Relaxed structures from a DFT study of Au on Ir's site at the 1/2⟨110⟩ 60° dislocation in Ir (Fm-3m)

They can include metastable forms and reference structures, such as a clean host or a free molecule. Learned potentials proposed many of the starting structures, and made any amorphous part.

The defect in the dipole's cell (AuIr629), relaxed in PBEsol with the first 417 atoms held:
630
Lattice="41.2196 0 -0.6772 1.2199 26.5685 0.7014 0 0 8.1259" pbc="T T T"
Ir 34.02 0.874 -0.262
Ir 29.19 1.041 -0.292
Ir 24.336 1.26 -0.314
Ir 38.848 0.854 -0.192
Ir 35.643 3.057 -0.193
Ir 30.854 3.17 -0.224
Ir 26.027 3.374 -0.24
Ir 32.51 5.323 -0.163
Ir 27.737 5.492 -0.171
Ir 22.82 5.698 -0.175
Ir 40.429 3.069 -0.131
Ir 37.247 5.254 -0.142
Ir 24.94 7.872 -0.109
Ir 20.484 8.04 -0.073
Ir 26.536 10.019 -0.053
Ir 16.011 7.983 0.024
Ir 21.998 10.23 -0.01
Ir 23.564 12.403 0.025
Ir 17.475 10.246 0.074
Ir 19.005 12.484 0.07
Ir 15.953 14.682 0.139
Ir 20.551 14.695 0.09
Ir 22.118 16.889 0.12
Ir 12.946 10.178 0.213
Ir 14.444 12.432 0.158
Ir 11.351 14.57 0.23
Ir 23.715 19.074 0.159
Ir 25.382 21.24 0.206
Ir 11.497 7.925 0.259
Ir 9.859 12.287 0.304
Ir 27.056 23.379 0.269
Ir 28.732 25.497 0.338
Ir 23.893 25.694 0.313
Ir 8.376 9.992 0.387
Ir 5.27 12.09 0.448
Ir 6.76 14.384 0.36
Ir 2.274 7.549 0.544
Ir 6.922 7.704 0.468
Ir 3.773 9.811 0.503
Ir 2.463 0.949 0.604
Ir 3.997 3.19 0.607
Ir 0.762 5.301 0.563
Ir 5.506 5.436 0.586
Ir 7.292 1.122 0.678
Ir 8.803 3.365 0.669
Ir 10.305 5.602 0.677
Ir 12.145 1.304 0.775
Ir 17.028 1.386 0.948
Ir 13.699 3.519 0.879
Ir 21.9 1.357 1.022
Ir 18.641 3.585 1.041
Ir 36.431 0.846 1.119
Ir 31.609 0.943 1.074
Ir 26.766 1.15 1.052
Ir 33.252 3.097 1.143
Ir 28.447 3.265 1.122
Ir 23.597 3.489 1.104
Ir 15.245 5.711 1.092
Ir 38.034 3.048 1.187
Ir 34.88 5.274 1.2
Ir 39.614 5.263 1.228
Ir 30.131 5.398 1.186
Ir 25.317 5.599 1.183
Ir 20.22 5.746 1.175
Ir 27.206 7.746 1.238
Ir 18.258 8.008 1.315
Ir 22.705 7.995 1.259
Ir 24.265 10.141 1.319
Ir 2.131 25.277 1.271
Ir 19.733 10.259 1.379
Ir 21.284 12.469 1.398
Ir 22.851 14.649 1.43
Ir 5.482 23.209 1.39
Ir 6.988 25.452 1.382
Ir 13.752 7.978 1.495
Ir 15.216 10.219 1.49
Ir 16.726 12.467 1.462
Ir 13.652 14.636 1.533
Ir 18.251 14.704 1.465
Ir 24.428 16.827 1.468
Ir 15.171 16.891 1.512
Ir 19.802 16.921 1.481
Ir 12.038 19.034 1.535
Ir 16.707 19.131 1.51
Ir 21.382 19.122 1.511
Ir 8.789 21.141 1.481
Ir 13.537 21.285 1.504
Ir 18.272 21.353 1.531
Ir 10.291 23.387 1.456
Ir 15.081 23.522 1.514
Ir 11.82 25.629 1.454
Ir 12.154 12.372 1.579
Ir 9.054 14.484 1.645
Ir 10.546 16.768 1.584
Ir 7.398 18.868 1.626
Ir 23.007 21.306 1.554
Ir 24.653 23.467 1.613
Ir 19.867 23.557 1.579
Ir 16.652 25.742 1.564
Ir 21.483 25.749 1.647
Ir 9.222 7.81 1.74
Ir 10.664 10.097 1.656
Ir 7.565 12.187 1.735
Ir 5.95 16.577 1.71
Ir 26.309 25.604 1.682
Ir 6.079 9.893 1.807
Ir 0.049 0.886 1.904
Ir 1.602 3.119 1.934
Ir 3.131 5.362 1.928
Ir 4.603 7.618 1.871
Ir 4.875 1.031 1.997
Ir 6.399 3.274 1.99
Ir 7.892 5.521 1.958
Ir 9.719 1.218 2.072
Ir 11.224 3.461 2.081
Ir 14.583 1.353 2.225
Ir 19.468 1.397 2.347
Ir 16.165 3.555 2.34
Ir 12.782 5.647 2.277
Ir 34.02 0.874 2.447
Ir 29.19 1.041 2.416
Ir 24.336 1.26 2.395
Ir 21.138 3.581 2.435
Ir 38.848 0.854 2.517
Ir 35.643 3.057 2.515
Ir 30.854 3.17 2.485
Ir 26.027 3.374 2.469
Ir 32.51 5.323 2.546
Ir 27.737 5.492 2.538
Ir 17.706 5.741 2.507
Ir 22.82 5.698 2.534
Ir 40.429 3.069 2.577
Ir 37.247 5.254 2.567
Ir 24.94 7.872 2.6
Ir 20.484 8.04 2.636
Ir 16.011 7.983 2.732
Ir 26.536 10.019 2.656
Ir 21.998 10.23 2.698
Ir 23.564 12.403 2.733
Ir 4.559 25.355 2.693
Ir 17.475 10.246 2.783
Ir 19.005 12.484 2.778
Ir 15.953 14.682 2.848
Ir 20.551 14.695 2.799
Ir 17.486 16.921 2.847
Ir 22.118 16.889 2.828
Ir 6.395 21.055 2.807
Ir 11.166 21.22 2.848
Ir 7.888 23.301 2.78
Ir 12.688 23.464 2.837
Ir 9.407 25.544 2.772
Ir 12.946 10.178 2.922
Ir 14.444 12.432 2.867
Ir 11.351 14.57 2.938
Ir 12.857 16.839 2.896
Ir 9.711 18.96 2.923
Ir 14.371 19.093 2.871
Ir 19.045 19.142 2.863
Ir 23.715 19.074 2.867
Ir 25.382 21.24 2.915
Ir 15.905 21.333 2.87
Ir 20.639 21.343 2.898
Ir 17.475 23.554 2.904
Ir 14.233 25.7 2.857
Ir 11.497 7.925 2.968
Ir 9.859 12.287 3.013
Ir 8.244 16.68 2.993
Ir 27.056 23.379 2.977
Ir 22.258 23.529 2.953
Ir 28.732 25.497 3.046
Ir 23.893 25.694 3.022
Ir 19.07 25.762 2.969
Ir 8.376 9.992 3.096
Ir 6.76 14.384 3.069
Ir 6.922 7.704 3.177
Ir 3.773 9.811 3.212
Ir 5.27 12.09 3.156
Ir 2.463 0.949 3.312
Ir 3.997 3.19 3.316
Ir 0.762 5.301 3.272
Ir 5.506 5.436 3.295
Ir 2.274 7.549 3.253
Ir 7.292 1.122 3.386
Ir 8.803 3.365 3.377
Ir 10.305 5.602 3.386
Ir 12.145 1.304 3.484
Ir 13.699 3.519 3.587
Ir 17.028 1.386 3.657
Ir 21.9 1.357 3.731
Ir 18.641 3.585 3.749
Ir 36.431 0.846 3.828
Ir 31.609 0.943 3.783
Ir 26.766 1.15 3.761
Ir 28.447 3.265 3.831
Ir 23.597 3.489 3.813
Ir 15.245 5.711 3.801
Ir 38.034 3.048 3.895
Ir 33.252 3.097 3.852
Ir 34.88 5.274 3.908
Ir 39.614 5.263 3.937
Ir 30.131 5.398 3.894
Ir 25.317 5.599 3.892
Ir 20.22 5.746 3.883
Ir 27.206 7.746 3.947
Ir 18.258 8.008 4.023
Ir 22.705 7.995 3.968
Ir 24.265 10.141 4.028
Ir 2.131 25.277 3.98
Ir 19.733 10.259 4.088
Ir 21.284 12.469 4.106
Ir 22.851 14.649 4.139
Ir 5.482 23.209 4.098
Ir 6.988 25.452 4.091
Ir 13.752 7.978 4.203
Ir 15.216 10.219 4.199
Ir 16.726 12.467 4.17
Ir 13.652 14.636 4.241
Ir 18.251 14.704 4.174
Ir 24.428 16.827 4.177
Ir 15.171 16.891 4.221
Ir 19.802 16.921 4.19
Ir 12.038 19.034 4.244
Ir 16.707 19.132 4.218
Ir 21.382 19.122 4.219
Ir 8.789 21.141 4.19
Ir 13.537 21.285 4.213
Ir 18.272 21.353 4.239
Ir 10.291 23.387 4.164
Ir 15.081 23.522 4.222
Ir 11.82 25.629 4.163
Ir 12.154 12.372 4.288
Ir 10.546 16.768 4.292
Ir 7.398 18.868 4.335
Ir 23.007 21.306 4.263
Ir 24.653 23.467 4.322
Ir 19.867 23.557 4.287
Ir 16.652 25.742 4.273
Ir 9.222 7.81 4.449
Ir 10.664 10.097 4.365
Ir 7.565 12.187 4.444
Ir 9.054 14.484 4.353
Ir 5.95 16.577 4.419
Ir 26.309 25.604 4.39
Ir 21.483 25.749 4.355
Ir 6.079 9.893 4.516
Ir 0.049 0.886 4.613
Ir 1.602 3.119 4.642
Ir 3.131 5.362 4.637
Ir 4.603 7.618 4.579
Ir 4.875 1.031 4.705
Ir 6.399 3.274 4.699
Ir 7.892 5.521 4.667
Ir 9.719 1.218 4.78
Ir 11.224 3.461 4.79
Ir 14.583 1.353 4.933
Ir 16.165 3.555 5.048
Ir 12.782 5.647 4.985
Ir 29.19 1.041 5.125
Ir 24.336 1.26 5.103
Ir 19.468 1.397 5.056
Ir 21.138 3.581 5.144
Ir 34.02 0.874 5.156
Ir 38.848 0.854 5.226
Ir 35.643 3.057 5.224
Ir 30.854 3.17 5.194
Ir 26.027 3.374 5.178
Ir 27.737 5.492 5.246
Ir 17.706 5.741 5.216
Ir 22.82 5.698 5.243
Ir 40.429 3.069 5.286
Ir 32.51 5.323 5.254
Ir 37.247 5.254 5.275
Ir 24.94 7.872 5.308
Ir 20.484 8.04 5.344
Ir 16.011 7.983 5.441
Ir 26.536 10.019 5.365
Ir 21.998 10.23 5.407
Ir 23.564 12.403 5.442
Ir 4.559 25.355 5.402
Ir 17.475 10.246 5.492
Ir 19.005 12.484 5.487
Ir 20.551 14.695 5.508
Ir 22.118 16.889 5.537
Ir 6.395 21.055 5.516
Ir 7.888 23.301 5.489
Ir 12.688 23.464 5.546
Ir 9.407 25.544 5.481
Ir 12.946 10.178 5.63
Ir 14.444 12.432 5.576
Ir 11.351 14.57 5.647
Ir 15.953 14.682 5.556
Ir 12.857 16.839 5.605
Ir 17.486 16.921 5.556
Ir 9.711 18.96 5.631
Ir 14.371 19.093 5.58
Ir 19.045 19.142 5.572
Ir 23.715 19.074 5.576
Ir 11.166 21.22 5.557
Ir 25.382 21.24 5.623
Ir 15.905 21.333 5.579
Ir 20.639 21.343 5.607
Ir 17.475 23.554 5.613
Ir 14.233 25.7 5.565
Ir 11.497 7.925 5.676
Ir 9.859 12.287 5.722
Ir 8.244 16.68 5.702
Ir 27.056 23.379 5.686
Ir 22.258 23.529 5.662
Ir 23.893 25.694 5.73
Ir 19.07 25.762 5.678
Ir 8.376 9.992 5.804
Ir 6.76 14.384 5.778
Ir 28.732 25.497 5.755
Ir 6.922 7.704 5.885
Ir 3.773 9.811 5.921
Ir 5.27 12.09 5.865
Ir 2.463 0.949 6.021
Ir 3.997 3.19 6.024
Ir 0.762 5.301 5.981
Ir 5.506 5.436 6.003
Ir 2.274 7.549 5.961
Ir 7.292 1.122 6.095
Ir 8.803 3.365 6.086
Ir 10.305 5.602 6.094
Ir 12.145 1.304 6.192
Ir 13.699 3.519 6.296
Ir 17.028 1.386 6.366
Ir 21.9 1.357 6.439
Ir 36.431 0.846 6.537
Ir 31.609 0.943 6.492
Ir 26.766 1.15 6.47
Ir 28.447 3.265 6.539
Ir 23.597 3.489 6.521
Ir 18.641 3.585 6.458
Ir 15.245 5.711 6.509
Ir 38.034 3.048 6.604
Ir 33.252 3.097 6.561
Ir 34.88 5.274 6.617
Ir 39.614 5.263 6.645
Ir 30.131 5.398 6.603
Ir 25.317 5.599 6.6
Ir 20.22 5.746 6.592
Ir 27.206 7.746 6.655
Ir 18.258 8.008 6.732
Ir 22.705 7.995 6.677
Ir 24.265 10.141 6.737
Ir 2.131 25.277 6.689
Ir 19.733 10.259 6.796
Ir 21.284 12.469 6.815
Ir 22.851 14.649 6.848
Ir 5.482 23.209 6.807
Ir 6.988 25.452 6.799
Ir 13.752 7.978 6.912
Ir 15.216 10.219 6.908
Ir 16.726 12.467 6.879
Ir 18.251 14.704 6.882
Ir 24.428 16.827 6.886
Ir 15.171 16.891 6.929
Ir 19.802 16.921 6.899
Ir 16.707 19.132 6.927
Ir 21.382 19.122 6.928
Ir 8.789 21.141 6.899
Ir 13.537 21.285 6.922
Ir 18.272 21.353 6.948
Ir 10.291 23.387 6.873
Ir 15.081 23.522 6.931
Ir 11.82 25.629 6.871
Ir 12.154 12.372 6.997
Ir 13.652 14.636 6.95
Ir 10.546 16.768 7.001
Ir 7.398 18.868 7.043
Ir 12.038 19.034 6.952
Ir 23.007 21.306 6.971
Ir 24.653 23.467 7.03
Ir 19.867 23.557 6.996
Ir 16.652 25.742 6.982
Ir 10.664 10.097 7.074
Ir 9.054 14.484 7.062
Ir 5.95 16.577 7.128
Ir 26.309 25.604 7.099
Ir 21.483 25.749 7.064
Ir 9.222 7.81 7.158
Ir 6.079 9.893 7.224
Ir 7.565 12.187 7.153
Ir 0.049 0.886 7.322
Ir 3.131 5.362 7.346
Ir 4.603 7.618 7.288
Ir 4.875 1.031 7.414
Ir 1.602 3.119 7.351
Ir 6.399 3.274 7.407
Ir 7.892 5.521 7.376
Ir 9.719 1.218 7.489
Ir 11.224 3.461 7.498
Ir 14.583 1.353 7.642
Ir 12.782 5.647 7.694
Ir 19.468 1.397 7.765
Ir 16.165 3.555 7.757
Ir 21.138 3.581 7.852
Ir 17.706 5.741 7.925
Ir 4.559 25.355 8.11
Ir 6.395 21.055 8.225
Ir 7.888 23.301 8.198
Ir 9.407 25.544 8.19
Ir 12.857 16.839 8.313
Ir 17.486 16.921 8.265
Ir 9.711 18.96 8.34
Ir 14.371 19.093 8.289
Ir 19.045 19.142 8.28
Ir 11.166 21.22 8.266
Ir 15.905 21.333 8.287
Ir 20.639 21.343 8.316
Ir 12.688 23.464 8.254
Ir 17.475 23.554 8.321
Ir 14.233 25.7 8.274
Ir 8.244 16.68 8.411
Ir 22.258 23.529 8.371
Ir 19.07 25.762 8.387
Ir 34.147 7.498 -0.119
Ir 38.822 7.467 -0.116
Ir 29.5 7.638 -0.12
Ir 35.734 9.689 -0.087
Ir 40.367 9.701 -0.112
Ir 31.115 9.812 -0.073
Ir 37.292 11.894 -0.066
Ir 38.816 14.138 -0.056
Ir 40.34 16.379 -0.076
Ir 41.805 18.628 -0.055
Ir 32.691 11.979 -0.034
Ir 28.118 12.182 -0.007
Ir 34.252 14.114 -0.004
Ir 29.708 14.35 0.035
Au 35.817 16.344 0.027
Ir 25.146 14.57 0.064
Ir 31.287 16.508 0.083
Ir 26.727 16.74 0.108
Ir 32.868 18.64 0.14
Ir 37.299 18.653 0.104
Ir 28.34 18.903 0.159
Ir 35.235 20.885 0.22
Ir 30.176 21.049 0.212
Ir 40.241 20.885 0.27
Ir 36.837 23.025 0.341
Ir 31.896 23.159 0.287
Ir 3.664 16.476 0.445
Ir 38.466 25.216 0.427
Ir 33.593 25.284 0.365
Ir 2.172 14.21 0.515
Ir 41.781 23.076 0.464
Ir 0.672 11.951 0.551
Ir 36.484 7.467 1.238
Ir 41.16 7.495 1.234
Ir 31.817 7.557 1.234
Ir 33.419 9.731 1.275
Ir 38.053 9.676 1.258
Ir 28.818 9.903 1.288
Ir 34.99 11.912 1.308
Ir 39.592 11.912 1.261
Ir 30.4 12.072 1.334
Ir 36.55 14.085 1.343
Ir 41.104 14.157 1.251
Ir 38.103 16.362 1.347
Ir 3.972 20.985 1.343
Ir 25.841 12.299 1.362
Ir 31.986 14.239 1.373
Ir 27.431 14.466 1.405
Ir 33.532 16.414 1.442
Ir 39.551 18.621 1.397
Ir 29.011 16.632 1.453
Ir 35.077 18.626 1.514
Ir 30.618 18.787 1.507
Ir 26.036 19.001 1.514
Ir 32.638 20.939 1.569
Ir 37.776 20.871 1.598
Ir 27.769 21.152 1.565
Ir 29.47 23.274 1.631
Ir 39.321 23.045 1.742
Ir 34.336 23.059 1.659
Ir 36.027 25.22 1.745
Ir 31.158 25.387 1.703
Ir 4.466 14.286 1.794
Ir 40.91 25.243 1.845
Ir 1.462 9.746 1.894
Ir 2.972 12.011 1.859
Ir 1.389 16.41 1.885
Ir 2.84 18.653 1.852
Ir 1.476 20.936 2.419
Ir 34.147 7.499 2.59
Ir 38.823 7.465 2.593
Ir 29.501 7.64 2.589
Ir 35.734 9.687 2.622
Ir 40.367 9.7 2.597
Ir 31.113 9.808 2.636
Ir 37.293 11.895 2.639
Ir 38.825 14.133 2.65
Ir 40.343 16.377 2.626
Ir 32.691 11.981 2.676
Ir 28.118 12.182 2.701
Ir 34.267 14.157 2.703
Ir 29.707 14.349 2.744
Ir 41.806 18.629 2.653
Ir 3.046 23.114 2.666
Ir 25.146 14.57 2.773
Ir 35.818 16.362 2.771
Ir 31.284 16.509 2.79
Ir 26.725 16.741 2.816
Ir 37.314 18.575 2.793
Ir 32.852 18.65 2.859
Ir 28.339 18.902 2.867
Ir 35.217 20.892 2.933
Ir 30.177 21.048 2.921
Ir 40.24 20.883 2.98
Ir 31.896 23.161 2.995
Ir 5.106 18.754 3.08
Ir 36.834 23.02 3.05
Ir 38.463 25.215 3.136
Ir 33.593 25.286 3.072
Ir 2.173 14.211 3.222
Ir 3.666 16.476 3.152
Ir 41.779 23.074 3.173
Ir 0.671 11.951 3.26
Ir 36.486 7.467 3.946
Ir 41.159 7.496 3.943
Ir 31.818 7.557 3.943
Ir 33.42 9.735 3.983
Ir 38.049 9.688 3.967
Ir 28.817 9.904 3.998
Ir 34.991 11.92 4.014
Ir 39.593 11.912 3.97
Ir 30.4 12.073 4.042
Ir 36.547 14.12 4.035
Ir 41.109 14.157 3.959
Ir 38.091 16.352 4.04
Ir 25.841 12.299 4.071
Ir 31.986 14.235 4.082
Ir 27.43 14.467 4.114
Ir 33.551 16.407 4.127
Ir 39.549 18.623 4.109
Ir 3.973 20.984 4.053
Ir 29.018 16.631 4.16
Ir 35.087 18.592 4.193
Ir 30.611 18.786 4.219
Ir 26.037 19 4.222
Ir 32.645 20.945 4.277
Ir 37.768 20.858 4.296
Ir 27.77 21.152 4.274
Ir 29.471 23.274 4.34
Ir 39.317 23.042 4.45
Ir 34.342 23.06 4.367
Ir 31.159 25.387 4.412
Ir 4.466 14.287 4.502
Ir 36.027 25.222 4.454
Ir 1.461 9.747 4.603
Ir 2.972 12.011 4.568
Ir 1.379 16.411 4.595
Ir 2.84 18.651 4.56
Ir 40.907 25.241 4.553
Ir 1.478 20.935 5.127
Ir 34.148 7.499 5.298
Ir 38.823 7.465 5.301
Ir 29.501 7.64 5.297
Ir 35.734 9.687 5.33
Ir 40.367 9.7 5.305
Ir 31.112 9.808 5.343
Ir 37.294 11.892 5.348
Ir 40.345 16.375 5.342
Ir 32.691 11.98 5.382
Ir 28.118 12.182 5.411
Ir 38.829 14.127 5.355
Ir 34.266 14.157 5.422
Ir 35.829 16.346 5.406
Ir 41.805 18.627 5.363
Ir 3.046 23.114 5.374
Ir 29.707 14.349 5.453
Ir 25.145 14.57 5.481
Ir 31.285 16.51 5.504
Ir 26.725 16.741 5.526
Ir 37.31 18.575 5.521
Ir 32.858 18.651 5.56
Ir 28.338 18.902 5.577
Ir 35.208 20.89 5.645
Ir 30.176 21.049 5.629
Ir 40.241 20.882 5.689
Ir 31.896 23.161 5.704
Ir 5.106 18.754 5.788
Ir 36.829 23.017 5.756
Ir 38.461 25.215 5.844
Ir 33.593 25.285 5.784
Ir 2.173 14.211 5.932
Ir 3.666 16.476 5.862
Ir 41.781 23.074 5.88
Ir 0.671 11.952 5.969
Ir 36.484 7.467 6.655
Ir 41.159 7.496 6.652
Ir 31.816 7.556 6.652
Ir 33.418 9.731 6.691
Ir 38.052 9.677 6.675
Ir 28.818 9.903 6.707
Ir 34.99 11.913 6.72
Ir 39.592 11.911 6.681
Ir 36.557 14.075 6.717
Ir 41.105 14.157 6.67
Ir 38.108 16.346 6.726
Ir 30.399 12.072 6.75
Ir 25.841 12.299 6.78
Ir 31.985 14.237 6.79
Ir 27.43 14.466 6.822
Ir 33.533 16.403 6.813
Ir 39.546 18.616 6.819
Ir 3.973 20.985 6.761
Ir 29.011 16.632 6.869
Ir 35.091 18.616 6.886
Ir 30.618 18.787 6.927
Ir 26.035 19.001 6.931
Ir 32.635 20.939 6.986
Ir 37.783 20.877 6.995
Ir 27.769 21.152 6.982
Ir 29.47 23.274 7.049
Ir 34.335 23.058 7.079
Ir 31.158 25.387 7.121
Ir 4.466 14.287 7.211
Ir 39.324 23.047 7.159
Ir 36.026 25.219 7.162
Ir 1.462 9.746 7.311
Ir 2.972 12.011 7.277
Ir 1.388 16.41 7.302
Ir 2.84 18.652 7.268
Ir 40.91 25.244 7.261
Ir 1.479 20.936 7.836
Ir 3.046 23.115 8.083
Ir 5.106 18.754 8.497
